Relaxed surfaces of ZnMnTi2O6 (R3)

Miller indices refer to the conventional cell with roughly a = 5.2 Å, c = 14.3 Å. A slab's termination, or an adsorbate's site, needn't be the most stable one. Unless it was free, the lattice is the bulk crystal's, which may come from another functional.

A (01-12) slab (4 Mn, 24 O, 8 Ti and 4 Zn atoms), relaxed in r2SCAN+U with the first 16 atoms held:
40
Lattice="5.1151 0 0 0 11.0842 0 0 0 20.9044" pbc="T T F"
Mn 0 2.23 8.127
Ti 2.558 4.918 8.075
Mn 0 7.772 8.127
Ti 2.558 10.46 8.075
O 4.254 0.154 8.387
O 4.254 5.696 8.387
O 3.208 3.007 8.529
O 3.208 8.55 8.529
O 1.839 4.793 9.821
O 1.839 10.336 9.821
O 0.889 2.068 10.021
O 0.889 7.61 10.021
Zn 0 0.004 10.215
Zn 0 5.547 10.215
Ti 2.558 2.878 10.28
Ti 2.558 8.42 10.28
O 4.394 1.469 6.139
O 4.396 7.01 6.137
O 3.538 4.345 6.315
O 3.537 9.887 6.315
Zn 2.716 2.431 6.587
Ti 4.985 5.358 6.643
Zn 2.716 7.973 6.588
Ti 4.986 10.9 6.644
O 1.089 3.842 7.156
O 1.088 9.387 7.16
O 1.641 0.84 7.307
O 1.644 6.383 7.307
O 3.499 1.433 11.001
O 3.5 6.976 11.003
O 4.07 3.984 11.132
O 4.069 9.527 11.133
Ti 0.131 2.412 11.711
Ti 0.131 7.954 11.712
Mn 2.43 5.354 11.855
Mn 2.431 10.895 11.855
O 1.612 3.398 12.061
O 1.612 8.941 12.06
O 0.641 0.764 12.264
O 0.641 6.307 12.267

A (01-12) slab (4 Mn, 24 O, 8 Ti and 4 Zn atoms), relaxed in r2SCAN+U with the first 12 atoms held:
40
Lattice="5.1151 0 0 0 11.0842 0 0 0 20.9044" pbc="T T F"
O 4.394 1.469 6.139
O 4.396 7.01 6.137
O 3.538 4.345 6.315
O 3.537 9.887 6.315
Zn 2.716 2.431 6.587
Ti 4.985 5.358 6.643
Zn 2.716 7.973 6.588
Ti 4.986 10.9 6.644
O 1.089 3.842 7.156
O 1.088 9.387 7.16
O 1.641 0.84 7.307
O 1.644 6.383 7.307
Mn 0.065 2.282 8.042
Ti 2.506 4.891 8.045
Mn 0.065 7.823 8.043
Ti 2.505 10.434 8.045
O 4.298 0.075 8.418
O 4.298 5.617 8.418
O 3.273 2.987 8.59
O 3.273 8.529 8.59
O 1.829 4.813 9.781
O 1.83 10.356 9.782
O 0.91 2.121 9.933
O 0.91 7.664 9.933
Ti 2.667 2.888 10.349
Zn 5.076 5.399 10.3
Ti 2.667 8.431 10.349
Zn 5.076 10.941 10.299
O 3.533 1.397 11.038
O 3.533 6.94 11.038
O 4.084 3.948 11.211
O 4.084 9.49 11.211
Ti 0.195 2.349 11.624
Ti 0.195 7.892 11.625
Mn 2.437 5.335 11.861
Mn 2.437 10.877 11.863
O 1.642 3.369 12.057
O 1.642 8.911 12.058
O 0.667 0.702 12.21
O 0.666 6.244 12.209

A (01-12) slab with H added as an adsorbate (1 H, 4 Mn, 24 O, 8 Ti and 4 Zn atoms, net moment 1 μB), relaxed in r2SCAN+U with the first 12 atoms held:
41
Lattice="5.1151 0 0 0 11.0842 0 0 0 20.9044" pbc="T T F"
O 0.641 0.764 6.14
O 0.641 6.307 6.137
O 1.612 3.398 6.343
O 1.612 8.941 6.344
Mn 2.43 5.354 6.55
Mn 2.431 10.895 6.549
Ti 0.131 2.412 6.694
Ti 0.131 7.954 6.693
O 4.07 3.984 7.272
O 4.069 9.527 7.272
O 3.499 1.433 7.403
O 3.5 6.976 7.402
Ti 2.604 2.923 8.088
Zn 5.092 5.467 8.123
Ti 2.601 8.445 8.057
Zn 4.996 11.066 8.117
O 0.845 2.149 8.434
O 0.847 7.672 8.416
O 1.83 4.833 8.631
O 1.711 10.379 8.604
O 3.247 2.997 9.845
O 3.137 8.558 9.835
O 4.089 0.121 9.961
O 4.429 5.699 10.013
Mn 0.045 2.438 10.349
Mn 5.101 7.918 10.284
Ti 2.535 4.873 10.393
Ti 2.294 10.41 10.366
O 1.428 0.85 11.088
O 0.882 9.471 11.248
O 1.742 6.463 11.372
O 1.182 3.811 11.458
Zn 2.525 2.34 11.748
Ti 0.079 5.573 11.7
Ti 4.763 10.985 11.661
Zn 2.782 8.004 11.913
O 3.349 9.921 12.106
O 4.228 1.59 12.246
O 4.452 7.098 12.284
O 3.77 4.377 12.365
H 4.207 3.546 12.624

A (01-12) slab with H added as an adsorbate (1 H, 4 Mn, 24 O, 8 Ti and 4 Zn atoms, net moment 1 μB), relaxed in r2SCAN+U with the first 12 atoms held:
41
Lattice="5.1151 0 0 0 11.0842 0 0 0 20.9044" pbc="T T F"
O 4.394 1.469 6.139
O 4.396 7.01 6.137
O 3.538 4.345 6.315
O 3.537 9.887 6.315
Zn 2.716 2.431 6.587
Ti 4.985 5.358 6.643
Zn 2.716 7.973 6.588
Ti 4.986 10.9 6.644
O 1.089 3.842 7.156
O 1.088 9.387 7.16
O 1.641 0.84 7.307
O 1.644 6.383 7.307
Ti 2.501 4.894 8.045
Mn 0.068 7.83 8.042
Ti 2.51 10.438 8.042
Mn 0.074 2.272 8.068
O 4.299 0.08 8.416
O 4.29 5.607 8.418
O 3.267 2.971 8.582
O 3.278 8.533 8.57
O 1.814 4.774 9.803
O 1.837 10.351 9.778
O 0.942 7.667 9.91
O 0.892 2.134 9.961
Ti 2.597 2.843 10.289
Zn 5.058 5.365 10.302
Ti 2.691 8.459 10.333
Zn 5.099 10.999 10.317
O 3.564 6.959 10.995
O 3.43 1.381 11.067
O 4.043 3.957 11.223
O 4.116 9.497 11.184
Ti 0.217 7.888 11.59
Ti 0.022 2.314 11.753
Mn 2.481 5.4 11.812
Mn 2.404 10.847 11.879
O 1.673 8.886 12.055
O 0.673 6.236 12.181
O 0.668 0.674 12.276
O 1.71 3.433 12.283
H 2.191 2.99 12.988

A (01-12) slab with H added as an adsorbate (1 H, 4 Mn, 24 O, 8 Ti and 4 Zn atoms, net moment 1 μB), relaxed in r2SCAN+U with the first 12 atoms held:
41
Lattice="5.1151 0 0 0 11.0842 0 0 0 20.9044" pbc="T T F"
O 4.394 1.469 6.139
O 4.396 7.01 6.137
O 3.538 4.345 6.315
O 3.537 9.887 6.315
Zn 2.716 2.431 6.587
Ti 4.985 5.358 6.643
Zn 2.716 7.973 6.588
Ti 4.986 10.9 6.644
O 1.089 3.842 7.156
O 1.088 9.387 7.16
O 1.641 0.84 7.307
O 1.644 6.383 7.307
Ti 2.505 10.433 8.027
Mn 0.073 2.292 8.079
Ti 2.51 4.882 8.054
Mn 0.086 7.804 8.059
O 4.283 0.097 8.398
O 4.3 5.614 8.429
O 3.266 2.979 8.565
O 3.307 8.546 8.582
O 1.807 4.777 9.802
O 1.883 10.371 9.793
O 0.995 7.695 9.927
O 0.797 1.919 10.036
Zn 5.114 10.935 10.172
Ti 2.654 2.896 10.335
Zn 5.081 5.373 10.331
Ti 2.745 8.5 10.356
O 3.613 6.986 11.029
O 4.192 9.531 11.172
O 3.496 1.358 11.317
O 4.119 3.965 11.319
Ti 0.27 7.907 11.604
Ti 0.023 2.238 11.673
Mn 2.524 5.395 11.826
Mn 2.347 10.899 11.978
O 1.713 8.94 12.075
O 1.639 3.431 12.229
O 0.741 6.269 12.198
O 0.777 0.927 12.609
H 2.076 2.889 12.896

A (01-12) slab with H added as an adsorbate (1 H, 4 Mn, 24 O, 8 Ti and 4 Zn atoms, net moment 1 μB), relaxed in r2SCAN+U with the first 12 atoms held:
41
Lattice="5.1151 0 0 0 11.0842 0 0 0 20.9044" pbc="T T F"
O 0.641 0.764 6.14
O 0.641 6.307 6.137
O 1.612 3.398 6.343
O 1.612 8.941 6.344
Mn 2.43 5.354 6.55
Mn 2.431 10.895 6.549
Ti 0.131 2.412 6.694
Ti 0.131 7.954 6.693
O 4.07 3.984 7.272
O 4.069 9.527 7.272
O 3.499 1.433 7.403
O 3.5 6.976 7.402
Ti 2.598 2.946 8.093
Zn 0.002 5.462 8.108
Ti 2.607 8.444 8.072
Zn 5.045 11.033 8.084
O 0.855 2.115 8.412
O 0.851 7.679 8.421
O 1.766 10.378 8.635
O 1.797 4.781 8.658
O 3.203 8.543 9.832
O 3.191 2.995 9.866
O 4.306 5.676 9.939
O 4.229 0.125 9.984
Mn 0.006 2.254 10.246
Mn 0.029 7.85 10.333
Ti 2.649 4.969 10.443
Ti 2.428 10.445 10.38
O 1.589 0.852 11.126
O 1.575 6.349 11.173
O 1.045 9.392 11.31
O 0.872 3.589 11.726
Ti 4.902 10.921 11.72
Ti 4.876 5.487 11.832
Zn 2.638 7.986 11.813
Zn 2.714 2.413 11.856
O 3.396 4.303 12.1
O 3.47 9.915 12.091
O 4.386 1.494 12.326
H 0.319 3.034 12.323
O 4.29 7.119 12.314

A (01-12) slab with H added as an adsorbate (1 H, 4 Mn, 24 O, 8 Ti and 4 Zn atoms, net moment 1 μB), relaxed in r2SCAN+U with the first 12 atoms held:
41
Lattice="5.1151 0 0 0 11.0842 0 0 0 20.9044" pbc="T T F"
O 0.641 0.764 6.14
O 0.641 6.307 6.137
O 1.612 3.398 6.343
O 1.612 8.941 6.344
Mn 2.43 5.354 6.55
Mn 2.431 10.895 6.549
Ti 0.131 2.412 6.694
Ti 0.131 7.954 6.693
O 4.07 3.984 7.272
O 4.069 9.527 7.272
O 3.499 1.433 7.403
O 3.5 6.976 7.402
Ti 2.602 2.96 8.1
Zn 5.083 5.455 8.148
Ti 2.604 8.439 8.069
Zn 5.06 11.035 8.057
O 0.87 2.094 8.398
O 0.848 7.686 8.429
O 1.764 4.767 8.645
O 1.782 10.383 8.645
O 3.203 8.551 9.838
O 3.203 2.973 9.872
O 4.285 0.123 9.99
O 4.199 5.66 9.956
Mn 0.036 2.225 10.211
Mn 0.007 7.874 10.334
Ti 2.49 10.455 10.367
Ti 2.477 4.905 10.528
O 1.681 0.87 11.139
O 1.447 6.366 11.215
O 1.084 9.393 11.33
O 0.834 3.731 11.484
Ti 4.963 10.908 11.734
Zn 2.876 2.338 11.834
Ti 4.734 5.503 11.764
Zn 2.563 8 11.816
O 3.515 9.941 12.095
H 0.529 3.186 12.238
O 3.376 4.259 12.182
O 4.18 7.113 12.321
O 4.536 1.494 12.354

A (01-12) slab with H added as an adsorbate (1 H, 4 Mn, 24 O, 8 Ti and 4 Zn atoms, net moment 1 μB), relaxed in r2SCAN+U with the first 12 atoms held:
41
Lattice="5.1151 0 0 0 11.0842 0 0 0 20.9044" pbc="T T F"
O 4.394 1.469 6.139
O 4.396 7.01 6.137
O 3.538 4.345 6.315
O 3.537 9.887 6.315
Zn 2.716 2.431 6.587
Ti 4.985 5.358 6.643
Zn 2.716 7.973 6.588
Ti 4.986 10.9 6.644
O 1.089 3.842 7.156
O 1.088 9.387 7.16
O 1.641 0.84 7.307
O 1.644 6.383 7.307
Mn 0.08 7.824 8.026
Ti 2.508 10.444 8.033
Mn 0.028 2.303 8.068
Ti 2.512 4.828 8.061
O 4.295 0.074 8.422
O 4.276 5.659 8.391
O 3.268 3.048 8.598
O 3.281 8.525 8.597
O 1.825 4.832 9.835
O 1.861 10.347 9.791
O 0.873 2.066 9.948
O 0.905 7.598 9.987
Zn 5.092 5.549 10.137
Ti 2.671 8.432 10.344
Zn 0.015 10.96 10.262
Ti 2.567 2.923 10.482
O 3.536 6.95 11.044
O 3.604 1.496 11.207
O 4.119 9.51 11.207
O 4.238 4.185 11.407
Ti 0.282 2.246 11.707
Ti 0.194 7.93 11.686
Mn 2.301 5.431 11.892
Mn 2.55 10.881 11.874
H 4.68 4.664 12.142
O 1.672 8.914 12.054
O 1.606 3.477 12.179
O 0.794 0.652 12.302
O 0.581 6.324 12.434

A (01-12) slab with H added as an adsorbate (1 H, 4 Mn, 24 O, 8 Ti and 4 Zn atoms, net moment 1 μB), relaxed in r2SCAN+U with the first 12 atoms held:
41
Lattice="5.1151 0 0 0 11.0842 0 0 0 20.9044" pbc="T T F"
O 0.641 0.764 6.14
O 0.641 6.307 6.137
O 1.612 3.398 6.343
O 1.612 8.941 6.344
Mn 2.43 5.354 6.55
Mn 2.431 10.895 6.549
Ti 0.131 2.412 6.694
Ti 0.131 7.954 6.693
O 4.07 3.984 7.272
O 4.069 9.527 7.272
O 3.499 1.433 7.403
O 3.5 6.976 7.402
Ti 2.606 2.908 8.076
Zn 5.038 5.485 8.111
Ti 2.611 8.454 8.078
Zn 5.03 11.04 8.137
O 0.848 2.133 8.424
O 0.856 7.689 8.424
O 1.76 4.837 8.61
O 1.777 10.399 8.625
O 3.214 3.012 9.821
O 3.239 8.6 9.844
O 4.184 5.659 9.946
O 4.228 0.1 9.982
Mn 0.044 2.281 10.349
Mn 0.057 7.922 10.348
Ti 2.494 10.505 10.328
Ti 2.392 4.897 10.37
O 1.554 6.413 11.093
O 1.691 0.908 11.161
O 1.005 3.882 11.26
O 1.099 9.413 11.306
Ti 4.867 5.41 11.666
Zn 2.763 2.474 11.828
Zn 2.663 7.942 11.761
Ti 5.078 11.009 11.821
O 3.435 4.385 12.086
O 4.339 7.06 12.226
O 4.369 1.539 12.329
O 3.423 9.838 12.286
H 2.928 10.211 13.02

A (01-12) slab with H added as an adsorbate (1 H, 4 Mn, 24 O, 8 Ti and 4 Zn atoms, net moment 1 μB), relaxed in r2SCAN+U with the first 12 atoms held:
41
Lattice="5.1151 0 0 0 11.0842 0 0 0 20.9044" pbc="T T F"
O 0.641 0.764 6.14
O 0.641 6.307 6.137
O 1.612 3.398 6.343
O 1.612 8.941 6.344
Mn 2.43 5.354 6.55
Mn 2.431 10.895 6.549
Ti 0.131 2.412 6.694
Ti 0.131 7.954 6.693
O 4.07 3.984 7.272
O 4.069 9.527 7.272
O 3.499 1.433 7.403
O 3.5 6.976 7.402
Ti 2.605 2.907 8.071
Zn 5.022 5.509 8.115
Ti 2.606 8.461 8.088
Zn 5.063 11.027 8.097
O 0.849 2.14 8.423
O 0.847 7.686 8.433
O 1.743 4.84 8.62
O 1.789 10.374 8.594
O 3.176 3.009 9.835
O 3.241 8.573 9.853
O 4.351 0.173 9.976
O 4.159 5.657 9.965
Mn 0.016 2.388 10.314
Ti 2.361 4.903 10.379
Mn 0.051 7.925 10.368
Ti 2.451 10.451 10.352
O 1.522 6.419 11.112
O 1.642 0.945 11.319
O 0.973 3.911 11.279
O 1.09 9.388 11.429
Ti 0.005 11.069 11.633
Ti 4.833 5.424 11.687
Zn 2.638 7.966 11.792
Zn 2.761 2.467 11.877
O 3.419 4.361 12.102
O 4.291 7.069 12.25
O 4.357 1.466 12.341
O 3.538 9.93 12.259
H 3.052 10.409 12.937

A (01-12) slab with H added as an adsorbate (1 H, 4 Mn, 24 O, 8 Ti and 4 Zn atoms, net moment 1 μB), relaxed in r2SCAN+U with the first 12 atoms held:
41
Lattice="5.1151 0 0 0 11.0842 0 0 0 20.9044" pbc="T T F"
O 4.394 1.469 6.139
O 4.396 7.01 6.137
O 3.538 4.345 6.315
O 3.537 9.887 6.315
Zn 2.716 2.431 6.587
Ti 4.985 5.358 6.643
Zn 2.716 7.973 6.588
Ti 4.986 10.9 6.644
O 1.089 3.842 7.156
O 1.088 9.387 7.16
O 1.641 0.84 7.307
O 1.644 6.383 7.307
Ti 2.495 4.891 8.037
Mn 0.084 2.264 8.051
Mn 0.074 7.837 8.075
Ti 2.51 10.414 8.06
O 4.299 0.088 8.424
O 4.273 5.639 8.39
O 3.301 3.008 8.607
O 3.285 8.532 8.578
O 1.843 4.832 9.799
O 1.81 10.336 9.78
O 0.973 2.138 9.944
O 0.854 7.476 10.035
Zn 5.039 5.468 10.192
Zn 5.096 10.985 10.292
Ti 2.725 2.924 10.367
Ti 2.687 8.402 10.379
O 3.587 1.424 11.054
O 4.163 3.989 11.213
O 3.662 6.837 11.253
O 4.181 9.53 11.284
Ti 0.254 2.358 11.63
Ti 0.143 7.999 11.647
Mn 2.47 10.835 11.833
Mn 2.438 5.353 11.867
O 1.68 3.422 12.086
O 1.683 8.878 12.087
O 0.746 0.73 12.22
O 0.796 6.376 12.721
H 0.146 5.717 12.988

A (01-12) slab with H added as an adsorbate (1 H, 4 Mn, 24 O, 8 Ti and 4 Zn atoms, net moment 1 μB), relaxed in r2SCAN+U with the first 12 atoms held:
41
Lattice="5.1151 0 0 0 11.0842 0 0 0 20.9044" pbc="T T F"
O 4.394 1.469 6.139
O 4.396 7.01 6.137
O 3.538 4.345 6.315
O 3.537 9.887 6.315
Zn 2.716 2.431 6.587
Ti 4.985 5.358 6.643
Zn 2.716 7.973 6.588
Ti 4.986 10.9 6.644
O 1.089 3.842 7.156
O 1.088 9.387 7.16
O 1.641 0.84 7.307
O 1.644 6.383 7.307
Mn 0.086 2.266 8.046
Ti 2.501 4.894 8.021
Mn 0.056 7.846 8.105
Ti 2.514 10.405 8.063
O 4.294 0.096 8.416
O 4.278 5.643 8.386
O 3.303 3.005 8.598
O 3.257 8.546 8.619
O 1.847 4.829 9.783
O 1.813 10.336 9.793
O 0.974 2.144 9.943
O 0.903 7.483 10.032
Zn 5.079 5.527 10.186
Zn 5.099 10.99 10.262
Ti 2.717 2.952 10.352
Ti 2.576 8.381 10.421
O 3.591 1.465 11.058
O 3.572 6.934 11.106
O 4.159 4.05 11.202
O 4.145 9.55 11.181
Ti 0.247 2.377 11.627
Mn 2.459 5.37 11.824
Ti 0.124 8.085 11.761
Mn 2.487 10.904 11.845
O 1.679 3.442 12.074
O 1.799 8.97 12.096
O 0.732 0.765 12.242
O 0.786 6.346 12.655
H 0.174 5.68 12.98

A (01-12) slab with H added as an adsorbate (1 H, 4 Mn, 24 O, 8 Ti and 4 Zn atoms, net moment 1 μB), relaxed in r2SCAN+U with the first 12 atoms held:
41
Lattice="5.1151 0 0 0 11.0842 0 0 0 20.9044" pbc="T T F"
O 0.641 0.764 6.14
O 0.641 6.307 6.137
O 1.612 3.398 6.343
O 1.612 8.941 6.344
Mn 2.43 5.354 6.55
Mn 2.431 10.895 6.549
Ti 0.131 2.412 6.694
Ti 0.131 7.954 6.693
O 4.07 3.984 7.272
O 4.069 9.527 7.272
O 3.499 1.433 7.403
O 3.5 6.976 7.402
Ti 2.602 2.905 8.06
Zn 5.033 5.502 8.095
Ti 2.608 8.462 8.087
Zn 5.054 11.006 8.172
O 0.849 2.132 8.419
O 0.855 7.674 8.422
O 1.752 4.838 8.623
O 1.793 10.374 8.664
O 3.186 3.002 9.823
O 3.271 8.566 9.816
O 4.237 0.203 10.034
O 4.183 5.64 9.956
Mn 5.103 2.233 10.307
Mn 0.059 7.879 10.337
Ti 2.398 4.902 10.367
Ti 2.545 10.475 10.409
O 1.559 6.383 11.119
O 1.589 0.844 11.207
O 1.003 3.823 11.292
O 1.158 9.308 11.312
Zn 2.586 2.481 11.742
Ti 4.867 5.401 11.679
Zn 2.699 7.995 11.815
Ti 5.071 10.78 11.853
O 3.453 4.359 12.101
O 3.498 9.892 12.119
O 4.328 7.032 12.255
O 4.258 1.63 12.391
H 4.671 2.22 13.026

A (01-12) slab with H added as an adsorbate (1 H, 4 Mn, 24 O, 8 Ti and 4 Zn atoms, net moment 1 μB), relaxed in r2SCAN+U with the first 12 atoms held:
41
Lattice="5.1151 0 0 0 11.0842 0 0 0 20.9044" pbc="T T F"
O 0.641 0.764 6.14
O 0.641 6.307 6.137
O 1.612 3.398 6.343
O 1.612 8.941 6.344
Mn 2.43 5.354 6.55
Mn 2.431 10.895 6.549
Ti 0.131 2.412 6.694
Ti 0.131 7.954 6.693
O 4.07 3.984 7.272
O 4.069 9.527 7.272
O 3.499 1.433 7.403
O 3.5 6.976 7.402
Ti 2.612 2.906 8.071
Zn 5.022 5.516 8.103
Ti 2.604 8.47 8.098
Zn 5.066 11.01 8.115
O 0.86 2.132 8.413
O 0.847 7.669 8.428
O 1.742 4.831 8.641
O 1.781 10.37 8.615
O 3.184 2.988 9.844
O 3.237 8.547 9.832
O 4.33 0.222 10.017
O 4.165 5.644 9.977
Mn 0.031 2.316 10.277
Mn 0.034 7.864 10.339
Ti 2.369 4.909 10.391
Ti 2.436 10.482 10.413
O 1.539 6.406 11.136
O 0.976 3.868 11.304
O 1.519 0.964 11.357
O 1.027 9.354 11.392
Ti 4.84 5.412 11.703
Ti 5.021 10.85 11.669
Zn 2.647 2.474 11.83
Zn 2.688 8.036 11.814
O 3.439 4.33 12.12
O 3.498 9.954 12.1
O 4.292 7.041 12.271
O 4.261 1.505 12.541
H 4.862 2.133 12.953

A (01-12) slab (4 Mn, 24 O, 8 Ti and 4 Zn atoms), relaxed in r2SCAN+U with the first 12 atoms held:
40
Lattice="5.1151 0 0 0 11.0842 0 0 0 20.9044" pbc="T T F"
O 0.641 0.764 6.14
O 0.641 6.307 6.137
O 1.612 3.398 6.343
O 1.612 8.941 6.344
Mn 2.43 5.354 6.55
Mn 2.431 10.895 6.549
Ti 0.131 2.412 6.694
Ti 0.131 7.954 6.693
O 4.07 3.984 7.272
O 4.069 9.527 7.272
O 3.499 1.433 7.403
O 3.5 6.976 7.402
Ti 2.607 2.91 8.079
Zn 5.045 5.493 8.107
Ti 2.607 8.453 8.079
Zn 5.047 11.035 8.107
O 0.847 2.139 8.426
O 0.847 7.68 8.425
O 1.771 4.84 8.632
O 1.771 10.381 8.633
O 3.216 3.01 9.826
O 3.216 8.552 9.826
O 4.224 0.116 9.97
O 4.224 5.658 9.97
Mn 0.049 2.355 10.348
Mn 0.049 7.896 10.349
Ti 2.428 4.925 10.384
Ti 2.429 10.467 10.384
O 1.597 0.891 11.127
O 1.597 6.433 11.126
O 1.057 3.888 11.304
O 1.057 9.43 11.302
Ti 4.901 5.412 11.704
Ti 4.901 10.955 11.704
Zn 2.716 2.454 11.808
Zn 2.717 7.995 11.809
O 3.485 4.364 12.089
O 3.485 9.906 12.088
O 4.362 1.514 12.258
O 4.363 7.056 12.259
